Relaxed structures from a DFT study of a regular O atom near the interface of amorphous Al2O3 on amorphous InGa3Zn2O8

They can include metastable forms and reference structures, such as a clean host or a free molecule. Learned potentials proposed many of the starting structures, and made any amorphous part.

A reaction's end (Al52Ga30HIn10O158Zn20, charge +1), relaxed in r2SCAN:
271
Lattice="11 0 0 0 11 0 0 0 25.3497" pbc="T T T"
Ga 8.367 3.899 0.232
O 7.871 9.382 0.225
O 0.285 9.909 0.288
In 2.526 3.898 0.426
Zn 7.558 0.334 0.714
Zn 3.616 0.671 0.674
O 5.619 7.193 0.736
Ga 9.587 9.094 0.929
Ga 5.549 5.236 0.962
Ga 3.433 7.335 1.013
O 5.795 3.192 1.207
O 3.689 5.464 1.163
O 8.944 5.459 1.163
O 1.512 7.726 1.206
In 10.977 6.191 1.252
O 8.979 2.816 1.618
O 2.993 2.285 1.67
Zn 10.926 2.872 1.69
O 3.292 10.105 1.732
O 0.367 0.991 1.764
Zn 1.442 9.701 1.905
O 8.974 10.555 2.144
O 6.263 0.351 2.183
O 0.772 4.465 2.333
O 9.854 7.795 2.327
Ga 6.024 2.095 2.621
O 5.999 5.502 2.808
Zn 8.291 6.402 2.764
O 3.921 7.815 2.788
Ga 10.285 0.385 3.145
O 7.249 7.991 3.128
Zn 8.677 3.675 3.274
Ga 5.611 7.278 3.338
Ga 2.802 2.004 3.448
Ga 3.844 9.863 3.454
In 7.273 10.009 3.47
O 0.359 9.828 3.593
O 4.627 2.539 3.862
Zn 4.744 4.574 3.893
O 0.923 6.714 3.895
O 7.259 2.456 3.952
Ga 10.686 8.073 3.964
O 2.852 0.342 4.136
Ga 1.244 4.807 4.084
O 9.989 1.844 4.284
O 8.711 5.237 4.31
Zn 2.773 7.134 4.32
O 5.405 9.774 4.413
O 1.736 2.937 4.58
O 3.086 5.207 4.685
O 2.931 8.91 5.04
O 8.614 10.677 4.956
Zn 1.576 10.336 5.108
Ga 8.29 1.522 5.213
O 5.141 7.217 5.169
Ga 5.459 2.453 5.56
O 5.872 4.261 5.626
O 10.024 8.009 5.651
Zn 10.695 2.882 5.848
O 0.5 4.678 5.834
Ga 4.596 8.846 5.976
O 6.633 1.169 6.142
In 7.787 4.982 6.2
Zn 4.772 5.851 6.408
O 8.745 2.859 6.511
In 2.42 3.851 6.527
Zn 10.721 6.314 6.573
O 4.017 2.415 6.738
In 9.089 9.569 6.705
O 0.528 10.305 6.676
O 4.506 10.438 7.008
O 7.055 9.157 7.218
O 0.929 2.414 7.439
O 1.311 7.042 7.448
Ga 6.286 10.809 7.374
O 9.16 5.745 7.487
Zn 1.581 0.572 7.671
O 6.289 5.998 7.656
Ga 0.824 8.735 7.726
O 3.614 5.078 7.753
O 4.186 8.029 7.79
O 8.81 0.238 8.114
Ga 4.426 1.894 8.448
In 7.998 2.203 8.475
O 10.103 8.851 8.486
O 6.099 1.135 8.721
Zn 2.842 6.694 8.692
Ga 3.836 9.761 8.684
In 6.149 7.812 8.772
O 1.997 9.533 8.848
O 3.114 0.734 8.905
Ga 5.414 4.823 8.931
O 7.093 3.98 9.099
Ga 0.315 2.683 9.193
Zn 8.756 5.087 9.223
O 9.609 3.202 9.564
O 4.479 3.279 9.653
O 5.438 9.665 9.666
O 0.162 0.878 9.817
O 1.537 3.933 9.8
Ga 9.534 10.906 9.818
Ga 9.494 7.892 9.917
O 4.825 6.279 9.973
O 7.75 7.382 9.997
Zn 1.804 10.986 10.307
O 9.982 6.194 10.415
Zn 6.285 0.183 10.571
O 8.168 0.974 10.62
O 2.005 6.916 10.574
Ga 3.029 3.337 10.756
O 9.772 9.448 11.024
In 0.701 5.365 11.179
O 2.906 9.779 11.279
O 2.401 1.749 11.475
In 9.092 2.582 11.691
Zn 7.88 6.285 11.659
Ga 4.447 6.299 11.779
Ga 2.161 8.244 11.858
O 5.247 0.968 12.033
O 3.453 4.658 11.998
O 10.987 3.489 12.118
O 8.133 4.45 12.152
Zn 3.551 0.186 12.408
O 6.104 6.761 12.43
Ga 1.017 1.626 12.748
O 3.501 7.462 12.926
Ga 9.838 9.042 12.87
O 10.222 1.14 12.955
O 8.568 7.698 13.007
O 0.629 8.322 13
O 0.696 5.656 13.292
Ga 6.017 1.883 13.364
O 1.89 0.093 13.475
Ga 6.79 8.099 13.516
O 7.771 2.305 13.584
O 6.76 9.901 13.682
Zn 3.53 3.989 13.767
Al 0.23 4.083 13.884
Al 8.019 4.102 13.859
O 1.552 2.862 14.003
O 5.275 3.305 14.214
Al 0.7 7.076 14.288
O 9.785 9.952 14.483
O 9.615 3.964 14.597
Ga 9.671 0.833 14.716
O 7.487 5.518 14.808
Al 3.765 7.505 14.75
O 4.157 5.71 15.006
H 4.607 0.589 15.062
O 5.495 0.986 15.078
O 5.785 7.574 15.074
O 3.461 9.339 15.058
Al 2.056 10.487 15.102
Al 6.727 10.628 15.236
O 2.1 6.908 15.29
O 10.354 7.257 15.383
Al 5.844 5.78 15.623
O 3.174 3.545 15.731
Al 1.583 2.562 15.848
O 0.794 4.344 15.836
Al 8.748 6.519 15.77
O 8.169 0.434 15.862
O 10.703 1.915 15.915
Al 2.516 5.249 15.929
O 2.45 0.99 15.963
Al 4.82 2.924 16.046
Al 10.036 8.96 16.029
O 0.766 9.685 16.041
O 8.291 8.264 16.068
Al 9.95 3.622 16.404
O 5.853 9.765 16.473
O 5.858 4.229 16.604
Al 4.171 9.362 16.716
Al 6.639 8.185 16.776
O 8.205 2.905 16.933
O 9.096 5.204 16.929
O 4.176 7.666 17.066
O 6.843 6.402 17.152
Al 7.431 4.458 17.378
Al 8.086 1.248 17.465
O 4.509 1.98 17.517
O 3.029 10.244 17.603
O 2.638 5.378 17.662
O 1.685 2.591 17.772
Al 1.287 9.669 17.764
Al 2.88 1.083 17.855
O 10.284 9.135 18.053
O 10.467 3.497 18.209
Al 2.988 7.032 18.204
O 6.678 0.612 18.296
O 1.526 8.013 18.256
O 9.499 0.839 18.446
Al 1.319 4.363 18.417
Al 0.072 1.821 18.523
O 6.971 8.552 18.484
O 1.032 0.235 18.568
O 0.242 5.762 18.607
Al 9.592 5.096 18.983
Al 7.386 6.861 18.968
Al 10.887 7.468 18.974
Al 5.303 1.606 19.123
O 7.66 4.824 19.095
O 9.131 6.91 19.104
Al 9.579 10.272 19.322
Al 6.504 10.079 19.398
O 3.583 1.005 19.578
O 4.842 9.378 19.641
O 3.572 6.829 19.825
O 6.106 2.941 20.094
O 2.003 4.268 20.112
O 6.069 6.46 20.088
O 0.603 1.92 20.239
O 8.095 10.122 20.223
Al 1.105 0.171 20.47
Al 6.256 4.723 20.534
O 5.835 0.495 20.586
O 2.262 9.805 20.586
Al 3.942 10.558 20.64
O 9.919 4.723 20.693
O 0.333 7.527 20.689
Al 5.021 7.866 20.653
O 10.573 10.321 20.747
Al 3.062 5.52 20.87
Al 1.411 3.041 21.274
O 4.491 4.607 21.395
Al 6.683 1.841 21.467
Al 1.867 8.192 21.549
Al 0.169 5.857 21.568
O 6.383 8.618 21.587
O 3.711 8.224 21.907
Al 7.738 9.6 21.889
O 8.363 2.364 21.968
O 7.298 4.9 22.034
O 1.919 6.273 21.971
Al 8.984 4.232 22.154
O 1.11 0.432 22.267
O 2.799 2.449 22.251
O 0.523 3.994 22.421
O 4.043 10.967 22.463
Al 10.74 10.197 22.588
Al 4.237 3.396 22.666
O 9.218 9.073 22.715
O 7.215 0.118 22.843
O 5.734 2.472 22.834
O 9.884 6.055 22.777
Al 2.591 0.822 23.043
O 0.94 8.863 23.044
O 5.095 6.398 23.433
Al 8.547 1.379 23.463
Al 6.67 5.776 23.453
Al 4.299 7.915 23.508
Al 5.488 10.814 23.524
Al 9.335 7.491 23.557
O 10.048 0.492 23.873
O 9.335 3.778 23.95
O 7.667 7.125 24.049
Al 0.099 3.978 24.092
O 5.473 9.153 24.147
O 4.119 3.493 24.425
O 2.171 0.551 24.697
O 2.968 8.022 24.656
Al 5.776 2.609 24.769
O 6.702 4.584 24.83
Al 1.14 8.402 24.791
O 5.191 0.875 24.9
O 7.599 1.929 24.869
O 0.979 5.178 25.016
O 10.353 7.716 24.994
O 0.576 2.603 25.095
Al 6.66 8.204 25.077
Al 0.462 0.759 25.235

A reaction's end (Al52Ga30HIn10O158Zn20, charge +1), relaxed in HSE06:
271
Lattice="11 0 0 0 11 0 0 0 25.3497" pbc="T T T"
Ga 8.37 3.943 0.222
O 7.868 9.368 0.214
O 0.278 9.904 0.278
In 2.531 3.902 0.407
Zn 7.531 0.307 0.701
Zn 3.588 0.686 0.679
O 5.597 7.197 0.657
Ga 5.543 5.245 0.943
Ga 9.583 9.089 0.923
Ga 3.454 7.341 0.972
O 3.688 5.471 1.113
O 8.949 5.502 1.13
O 5.796 3.194 1.198
In 10.983 6.197 1.235
O 1.524 7.72 1.167
O 8.985 2.869 1.599
O 0.343 1.001 1.736
O 2.974 2.309 1.673
Zn 10.932 2.887 1.659
O 3.282 10.124 1.746
Zn 1.44 9.687 1.887
O 8.977 10.544 2.142
O 6.279 0.359 2.197
O 0.746 4.489 2.338
O 9.877 7.803 2.321
Ga 6.046 2.105 2.616
O 3.941 7.82 2.744
O 5.989 5.531 2.773
Zn 8.302 6.423 2.755
Ga 10.289 0.39 3.126
O 7.244 8.012 3.081
Zn 8.678 3.684 3.274
Ga 5.616 7.301 3.331
Ga 2.825 2.027 3.456
Ga 3.853 9.892 3.455
In 7.286 10.014 3.472
O 0.37 9.844 3.586
O 7.281 2.456 3.94
O 4.652 2.555 3.854
Zn 4.772 4.591 3.893
O 0.942 6.739 3.885
Ga 10.702 8.088 3.961
O 2.871 0.368 4.143
Ga 1.258 4.832 4.074
O 10.004 1.832 4.284
O 8.69 5.253 4.298
Zn 2.798 7.145 4.27
O 5.419 9.755 4.391
O 1.758 2.966 4.574
O 3.101 5.222 4.661
O 2.952 8.919 5.004
O 8.605 10.677 4.965
Zn 1.593 10.338 5.104
Ga 8.304 1.525 5.207
O 5.143 7.219 5.15
Ga 5.472 2.47 5.558
O 5.9 4.273 5.613
O 10.034 8.034 5.64
O 0.52 4.706 5.817
Zn 10.702 2.914 5.853
Ga 4.6 8.844 5.957
O 6.638 1.178 6.119
In 7.804 4.986 6.195
Zn 4.8 5.862 6.415
O 8.753 2.861 6.498
In 2.438 3.874 6.506
Zn 10.741 6.34 6.584
O 4.041 2.449 6.737
In 9.108 9.58 6.711
O 0.589 10.305 6.701
O 4.528 10.434 6.983
O 7.09 9.185 7.244
Ga 6.296 10.825 7.35
O 0.958 2.481 7.446
O 9.176 5.73 7.467
O 1.312 7.064 7.494
Zn 1.525 0.619 7.729
O 3.621 5.086 7.739
O 6.305 6.004 7.658
O 4.216 8.037 7.766
Ga 0.851 8.76 7.78
O 8.855 0.268 8.111
Ga 4.434 1.919 8.445
In 8.033 2.221 8.474
O 10.11 8.854 8.477
O 6.114 1.153 8.696
Zn 2.865 6.698 8.694
Ga 3.858 9.768 8.652
In 6.169 7.82 8.766
O 3.139 0.731 8.876
Ga 5.439 4.829 8.943
O 2.042 9.503 8.917
O 7.115 3.984 9.078
Ga 0.368 2.739 9.209
Zn 8.772 5.125 9.227
O 9.648 3.218 9.54
O 5.45 9.674 9.648
O 0.242 0.888 9.731
O 4.484 3.291 9.658
Ga 9.584 10.955 9.812
O 1.592 3.95 9.866
Ga 9.488 7.913 9.914
O 4.854 6.297 9.962
O 7.766 7.326 9.978
Zn 1.903 0.03 10.335
O 10.04 6.238 10.39
Zn 6.303 0.208 10.525
O 8.202 1.019 10.603
O 2.114 6.894 10.657
Ga 3.074 3.349 10.83
O 9.773 9.477 10.995
In 0.715 5.404 11.202
O 2.941 9.798 11.346
O 2.465 1.741 11.527
In 9.184 2.614 11.664
Zn 7.828 6.311 11.726
Ga 4.417 6.372 11.753
Ga 2.18 8.273 11.907
O 3.577 4.657 12.05
O 5.326 0.966 12.078
O 10.984 3.564 12.078
O 8.173 4.438 12.145
O 6.064 6.891 12.428
Zn 3.647 0.142 12.511
O 10.317 1.077 12.823
Ga 1.098 1.536 12.805
Ga 9.845 9.095 12.843
O 3.497 7.481 12.985
O 8.49 7.837 12.979
O 0.614 8.327 13.001
Ga 6.274 1.864 13.271
O 0.668 5.656 13.315
Ga 6.736 8.222 13.544
O 1.99 0.068 13.555
O 8.058 2.084 13.652
O 6.011 3.616 13.707
Al 0.152 4.069 13.838
Al 7.849 4.111 13.839
Zn 4.149 4.157 13.778
O 6.583 10.035 13.804
O 1.374 2.802 14.051
Al 0.702 7.076 14.291
O 9.713 10.021 14.434
Ga 9.517 0.933 14.58
O 9.537 4.023 14.594
O 7.492 5.604 14.817
Al 3.755 7.52 14.815
O 4.213 5.72 15.023
O 5.789 7.629 15.114
O 3.425 9.313 15.126
Al 2.062 10.486 15.191
O 5.833 1.503 15.314
O 2.104 6.843 15.282
O 10.334 7.295 15.35
Al 6.631 10.729 15.368
O 3.298 3.465 15.523
H 6.663 1.97 15.567
Al 5.88 5.834 15.652
Al 1.488 2.521 15.827
Al 8.769 6.513 15.759
O 10.582 1.918 15.877
O 0.833 4.308 15.883
Al 2.517 5.167 15.856
O 8.155 0.356 15.97
Al 9.981 9.012 15.951
O 0.704 9.682 16.049
O 2.368 0.991 16.062
O 8.286 8.249 16.11
Al 4.723 2.843 16.321
Al 9.869 3.579 16.375
O 5.833 4.179 16.533
O 5.786 9.8 16.549
Al 6.629 8.209 16.799
Al 4.12 9.347 16.783
O 8.094 2.85 16.909
O 9.042 5.175 16.927
O 4.132 7.634 17.041
O 6.771 6.385 17.19
Al 7.389 4.438 17.374
Al 8.055 1.205 17.548
O 2.66 5.304 17.6
O 2.936 10.204 17.628
O 4.374 1.961 17.728
O 1.624 2.591 17.779
Al 1.194 9.626 17.786
Al 2.748 1.022 17.95
O 10.289 9.13 18.122
O 10.376 3.47 18.189
Al 2.944 6.973 18.158
O 1.488 7.956 18.232
O 6.623 0.604 18.371
Al 1.296 4.35 18.358
O 9.479 0.844 18.502
O 6.935 8.522 18.519
O 0.995 0.236 18.582
Al 0.022 1.83 18.553
O 0.216 5.728 18.586
Al 9.565 5.057 18.968
Al 7.353 6.825 18.974
Al 10.849 7.434 18.965
O 7.609 4.776 19.092
O 9.098 6.86 19.082
Al 5.233 1.518 19.257
Al 9.583 10.274 19.355
Al 6.464 10.003 19.515
O 4.757 9.354 19.588
O 3.474 0.914 19.692
O 3.56 6.783 19.776
O 1.983 4.26 20.078
O 6.053 6.424 20.112
O 6.068 2.886 20.152
O 8.101 10.153 20.232
O 0.582 1.919 20.254
Al 1.098 0.171 20.484
Al 6.231 4.678 20.548
Al 4.984 7.834 20.589
O 2.171 9.734 20.584
O 5.795 0.439 20.658
O 9.888 4.702 20.686
O 0.283 7.485 20.681
Al 3.85 10.433 20.691
Al 3.045 5.497 20.842
O 10.559 10.338 20.779
Al 1.411 3.044 21.259
O 4.463 4.579 21.39
O 6.37 8.711 21.409
Al 6.683 1.791 21.505
Al 1.812 8.157 21.535
Al 0.149 5.823 21.553
O 1.91 6.269 21.937
O 3.699 8.242 21.854
Al 7.737 9.62 21.885
O 8.354 2.357 21.973
O 7.28 4.874 22.036
Al 8.962 4.214 22.147
O 1.11 0.42 22.274
O 2.78 2.453 22.263
O 0.526 4.006 22.401
O 3.995 10.933 22.488
Al 10.731 10.196 22.596
Al 4.233 3.375 22.667
O 9.201 9.07 22.715
O 7.212 0.133 22.838
O 9.877 6.033 22.777
O 5.715 2.434 22.854
O 0.911 8.839 23.035
Al 2.575 0.831 23.052
O 5.101 6.429 23.343
Al 6.658 5.778 23.434
Al 8.556 1.404 23.478
Al 9.341 7.484 23.542
Al 4.293 7.934 23.462
Al 5.471 10.839 23.504
O 10.043 0.493 23.872
O 9.331 3.752 23.938
O 7.66 7.134 23.997
Al 0.095 3.977 24.072
O 5.503 9.155 24.064
O 4.121 3.487 24.421
O 2.976 8.045 24.623
O 2.155 0.557 24.7
Al 5.77 2.588 24.777
O 6.7 4.607 24.825
Al 1.136 8.403 24.779
O 5.18 0.858 24.91
O 7.586 1.917 24.873
O 0.974 5.16 25.012
O 10.349 7.716 24.983
Al 6.66 8.207 25.032
O 0.575 2.604 25.069
Al 0.449 0.761 25.228

A reaction's end (Al52Ga30HIn10O158Zn20, charge +1), relaxed in HSE06:
271
Lattice="11 0 0 0 11 0 0 0 25.3497" pbc="T T T"
Ga 8.363 3.946 0.223
O 7.864 9.366 0.216
O 0.273 9.902 0.28
In 2.527 3.9 0.405
Zn 7.527 0.304 0.701
Zn 3.583 0.685 0.677
O 5.594 7.195 0.667
Ga 5.538 5.244 0.942
Ga 9.579 9.087 0.924
Ga 3.447 7.339 0.974
O 3.683 5.469 1.117
O 8.942 5.502 1.135
O 5.795 3.193 1.197
In 10.975 6.195 1.231
O 1.516 7.717 1.168
O 8.976 2.869 1.599
O 0.338 1 1.735
O 2.968 2.309 1.672
Zn 10.925 2.887 1.659
O 3.278 10.127 1.75
Zn 1.438 9.684 1.887
O 8.974 10.543 2.143
O 6.277 0.359 2.198
O 0.736 4.491 2.34
O 9.874 7.802 2.325
Ga 6.045 2.105 2.614
O 3.935 7.822 2.746
O 5.988 5.53 2.774
Zn 8.299 6.425 2.757
Ga 10.286 0.389 3.126
O 7.241 8.013 3.086
Zn 8.672 3.687 3.273
Ga 5.612 7.301 3.326
Ga 2.823 2.029 3.456
Ga 3.852 9.896 3.458
In 7.285 10.015 3.473
O 0.369 9.845 3.588
O 7.275 2.457 3.945
O 4.65 2.559 3.851
Zn 4.771 4.592 3.895
O 0.945 6.744 3.892
Ga 10.703 8.089 3.962
O 2.87 0.371 4.146
Ga 1.256 4.837 4.072
O 10.003 1.833 4.282
O 8.692 5.254 4.299
Zn 2.801 7.148 4.279
O 5.418 9.762 4.394
O 1.753 2.969 4.572
O 3.101 5.222 4.662
O 2.954 8.924 5.012
O 8.609 10.678 4.963
O 5.14 7.223 5.15
Zn 1.592 10.339 5.104
Ga 8.308 1.526 5.209
Ga 5.484 2.473 5.549
O 5.905 4.277 5.616
O 10.04 8.039 5.645
Zn 10.711 2.916 5.843
O 0.524 4.711 5.819
Ga 4.605 8.851 5.96
O 6.644 1.179 6.122
In 7.811 4.99 6.197
Zn 4.809 5.866 6.416
O 8.76 2.867 6.496
In 2.445 3.882 6.501
Zn 10.748 6.345 6.587
O 4.046 2.452 6.724
In 9.113 9.583 6.71
O 0.601 10.312 6.709
O 4.539 10.439 6.991
O 7.098 9.184 7.247
O 0.965 2.484 7.441
Ga 6.31 10.826 7.36
O 9.181 5.739 7.469
O 1.309 7.076 7.507
Zn 1.544 0.628 7.724
O 3.624 5.095 7.738
O 6.312 6.012 7.661
O 4.226 8.044 7.776
Ga 0.858 8.774 7.793
O 8.857 0.275 8.096
Ga 4.445 1.92 8.426
In 8.042 2.228 8.47
O 10.117 8.889 8.499
O 6.125 1.165 8.694
Zn 2.872 6.707 8.692
Ga 3.872 9.775 8.662
In 6.179 7.828 8.773
O 3.148 0.74 8.877
Ga 5.451 4.834 8.944
O 2.056 9.503 8.934
O 7.127 3.991 9.078
Ga 0.371 2.735 9.2
Zn 8.777 5.142 9.232
O 9.658 3.227 9.54
O 4.49 3.293 9.639
O 0.248 0.887 9.73
O 5.47 9.693 9.65
Ga 9.594 10.943 9.793
O 1.594 3.946 9.863
Ga 9.504 7.923 9.929
O 4.878 6.294 9.976
O 7.784 7.327 9.975
Zn 1.916 0.032 10.341
O 10.063 6.248 10.387
Zn 6.298 0.252 10.54
O 8.222 1.018 10.59
O 2.143 6.895 10.659
Ga 3.082 3.331 10.805
O 9.782 9.485 11.011
In 0.73 5.404 11.193
O 2.97 9.81 11.359
O 2.454 1.742 11.524
In 9.187 2.609 11.648
Zn 7.808 6.344 11.732
Ga 4.423 6.377 11.762
Ga 2.197 8.284 11.903
O 3.604 4.634 12.029
O 5.331 1.046 12.067
O 10.983 3.569 12.098
O 8.163 4.459 12.114
O 6.059 6.944 12.427
Zn 3.668 0.174 12.519
Ga 1.086 1.535 12.812
O 10.298 1.098 12.858
Ga 9.855 9.103 12.86
O 3.483 7.463 13
O 8.484 7.858 12.99
O 0.627 8.33 12.994
O 0.749 5.654 13.303
Ga 6.25 1.74 13.433
O 1.985 0.07 13.549
Ga 6.732 8.284 13.543
O 8.035 2.175 13.649
O 5.947 3.646 13.763
Zn 3.872 4.105 13.788
Al 7.986 4.116 13.807
O 6.574 10.089 13.82
Al 0.22 4.08 13.852
O 1.454 2.814 14.034
Al 0.74 7.079 14.279
O 9.72 10.021 14.456
Ga 9.488 0.934 14.61
O 9.604 4.074 14.596
H 6.004 3.681 14.749
O 7.505 5.574 14.786
Al 3.749 7.514 14.83
O 4.205 5.701 15.011
O 5.793 7.628 15.101
O 3.423 9.308 15.124
O 5.539 1.367 15.155
Al 2.064 10.484 15.183
O 2.108 6.839 15.312
O 10.355 7.289 15.313
Al 6.503 10.838 15.388
O 3.316 3.444 15.567
Al 5.878 5.842 15.614
Al 8.805 6.493 15.71
Al 1.514 2.52 15.835
O 8.098 0.397 15.928
O 10.598 1.937 15.858
O 0.864 4.309 15.864
Al 2.535 5.17 15.905
Al 9.992 8.993 15.959
O 0.717 9.668 16.047
O 2.363 0.978 16.071
O 8.302 8.198 16.109
Al 4.76 2.642 16.236
Al 9.886 3.588 16.392
O 5.883 4.068 16.353
O 5.782 9.783 16.559
Al 6.639 8.2 16.771
Al 4.115 9.339 16.781
O 8.176 2.885 16.946
O 9.052 5.196 16.915
O 4.109 7.623 17.029
O 6.713 6.333 17.172
Al 7.388 4.436 17.33
Al 8.046 1.23 17.505
O 2.654 5.303 17.64
O 2.942 10.196 17.643
O 4.377 1.944 17.736
O 1.631 2.586 17.784
Al 1.199 9.623 17.784
Al 2.748 1.016 17.96
O 10.278 9.127 18.103
O 10.414 3.486 18.197
Al 2.937 6.979 18.175
O 1.479 7.958 18.245
O 6.623 0.61 18.344
Al 1.284 4.343 18.387
O 9.469 0.841 18.473
Al 0.02 1.825 18.549
O 6.924 8.497 18.494
O 0.99 0.23 18.58
O 0.21 5.734 18.595
Al 9.554 5.063 18.965
Al 7.336 6.802 18.959
Al 10.836 7.437 18.97
O 7.591 4.775 19.061
O 9.082 6.859 19.083
Al 5.228 1.521 19.261
Al 9.569 10.275 19.338
Al 6.464 10.021 19.445
O 4.777 9.347 19.605
O 3.47 0.908 19.705
O 3.553 6.79 19.793
O 1.973 4.256 20.096
O 6.043 6.414 20.106
O 6.063 2.886 20.154
O 8.082 10.114 20.208
O 0.575 1.914 20.252
Al 1.09 0.164 20.481
Al 6.221 4.674 20.547
O 5.811 0.436 20.64
Al 4.994 7.829 20.612
O 2.165 9.728 20.581
O 9.871 4.702 20.682
O 0.27 7.489 20.686
Al 3.847 10.421 20.694
O 10.542 10.343 20.768
Al 3.037 5.497 20.851
Al 1.398 3.035 21.268
O 4.455 4.576 21.394
Al 6.681 1.787 21.504
Al 1.805 8.154 21.538
O 6.362 8.655 21.481
Al 0.135 5.824 21.55
O 1.896 6.268 21.941
O 3.689 8.246 21.862
Al 7.721 9.602 21.873
O 8.35 2.354 21.976
O 7.271 4.873 22.034
Al 8.956 4.214 22.151
O 1.103 0.413 22.269
O 2.769 2.45 22.27
O 0.504 3.999 22.401
O 3.997 10.933 22.484
Al 10.72 10.191 22.589
Al 4.226 3.369 22.668
O 9.192 9.068 22.708
O 7.205 0.126 22.83
O 9.865 6.033 22.775
O 5.709 2.429 22.852
Al 2.57 0.822 23.049
O 0.902 8.839 23.035
Al 6.649 5.78 23.432
O 5.089 6.425 23.355
Al 8.547 1.39 23.475
Al 9.331 7.484 23.54
Al 4.29 7.936 23.467
Al 5.468 10.833 23.508
O 10.037 0.487 23.87
O 9.321 3.759 23.943
O 7.653 7.13 24.007
Al 0.086 3.974 24.074
O 5.488 9.158 24.088
O 4.117 3.484 24.422
O 2.968 8.042 24.626
O 2.149 0.551 24.697
Al 5.768 2.587 24.776
O 6.693 4.605 24.823
Al 1.129 8.402 24.778
O 5.174 0.858 24.909
O 7.581 1.909 24.87
O 0.969 5.156 25.011
O 10.341 7.715 24.982
Al 6.654 8.205 25.038
O 0.568 2.6 25.068
Al 0.443 0.757 25.226
